Relaxed structures: Zn0.3125Cd0.6875Se/Zn0.375Mg0.625Se0.875Te0.125 on InP(001)

Each layer is strained to the substrate's lattice, and an alloy is one quasirandom cell.

A superlattice of the two layers (Cd15Mg15Se46Te2Zn18), relaxed in r2SCAN:
96
Lattice="8.3226 0 0 0 8.3226 0 0 0 35.8988" pbc="T T T"
Cd 4.191 4.159 0.629
Zn 4.187 0.024 0.654
Zn 8.298 0.016 0.666
Zn 8.294 4.145 0.671
Se 2.088 0 1.963
Se 6.235 0.091 2.082
Se 1.979 4.173 2.055
Se 6.34 4.07 2.173
Cd 2.076 2.058 3.619
Zn 6.264 2.057 3.606
Cd 2.067 6.278 3.628
Cd 6.252 6.268 3.662
Se 4.274 2.08 5.088
Se 8.221 2.064 5.111
Se 0.02 6.238 5.275
Se 4.138 6.24 5.253
Cd 0.018 0.046 6.809
Cd 4.136 0.055 6.804
Cd 0.021 4.095 6.816
Cd 4.14 4.103 6.811
Se 6.244 0.006 8.377
Se 6.241 4.157 8.401
Se 2.068 0.115 8.474
Se 2.081 4.031 8.5
Zn 2.055 2.056 9.997
Cd 6.271 2.068 10.002
Cd 2.055 6.247 9.986
Cd 6.272 6.256 9.988
Se 4.056 1.975 11.435
Se 0.106 2.088 11.532
Se 4.174 6.346 11.568
Se 8.312 6.232 11.66
Zn 0.004 0.038 12.944
Zn 4.172 0.043 12.957
Cd 4.174 4.115 12.977
Zn 8.321 4.121 12.976
Se 2.08 0.016 14.28
Se 6.257 0.135 14.338
Se 1.971 4.16 14.414
Se 6.357 4.038 14.47
Zn 6.28 2.045 15.934
Cd 2.046 6.297 15.941
Cd 6.273 6.29 15.884
Cd 2.055 2.04 15.969
Se 4.279 2.024 17.4
Se 8.213 2.066 17.49
Se 4.172 6.305 17.489
Se 8.306 6.255 17.576
Zn 4.179 0.022 18.855
Zn 8.302 0.019 18.89
Mg 4.164 4.144 18.864
Zn 8.297 4.143 18.882
Se 2.085 0.022 20.226
Se 6.231 0.004 20.244
Se 2.009 4.155 20.294
Se 6.291 4.168 20.304
Mg 6.26 2.066 21.749
Mg 2.042 2.065 21.788
Mg 2.042 6.273 21.783
Mg 6.259 6.269 21.763
Se 4.177 2.088 23.215
Se 4.174 6.24 23.247
Se 8.285 2.021 23.302
Se 8.287 6.314 23.333
Mg 4.283 0.023 24.719
Mg 4.269 4.144 24.74
Zn 8.237 0.028 24.78
Mg 8.213 4.148 24.759
Te 2.033 0.032 26.305
Se 6.296 0.055 26.311
Te 2.086 4.131 26.386
Se 6.236 4.104 26.382
Zn 6.264 2.055 27.803
Mg 6.263 6.26 27.808
Zn 2.059 2.054 27.954
Mg 2.067 6.271 28.062
Se 4.199 2.012 29.242
Se 8.285 2.085 29.301
Se 8.257 6.234 29.424
Se 4.23 6.3 29.373
Zn 4.188 0.031 30.729
Zn 8.299 0.028 30.712
Mg 4.176 4.126 30.737
Zn 8.295 4.131 30.749
Se 2.065 0.013 32.064
Se 6.259 0.025 32.105
Se 6.292 4.15 32.188
Se 2.018 4.159 32.152
Mg 2.035 2.056 33.622
Mg 6.277 2.059 33.648
Mg 2.033 6.279 33.636
Mg 6.276 6.279 33.623
Se 4.155 1.969 35.05
Se 4.17 6.367 35.068
Se 8.32 2.077 35.187
Se 8.298 6.25 35.205
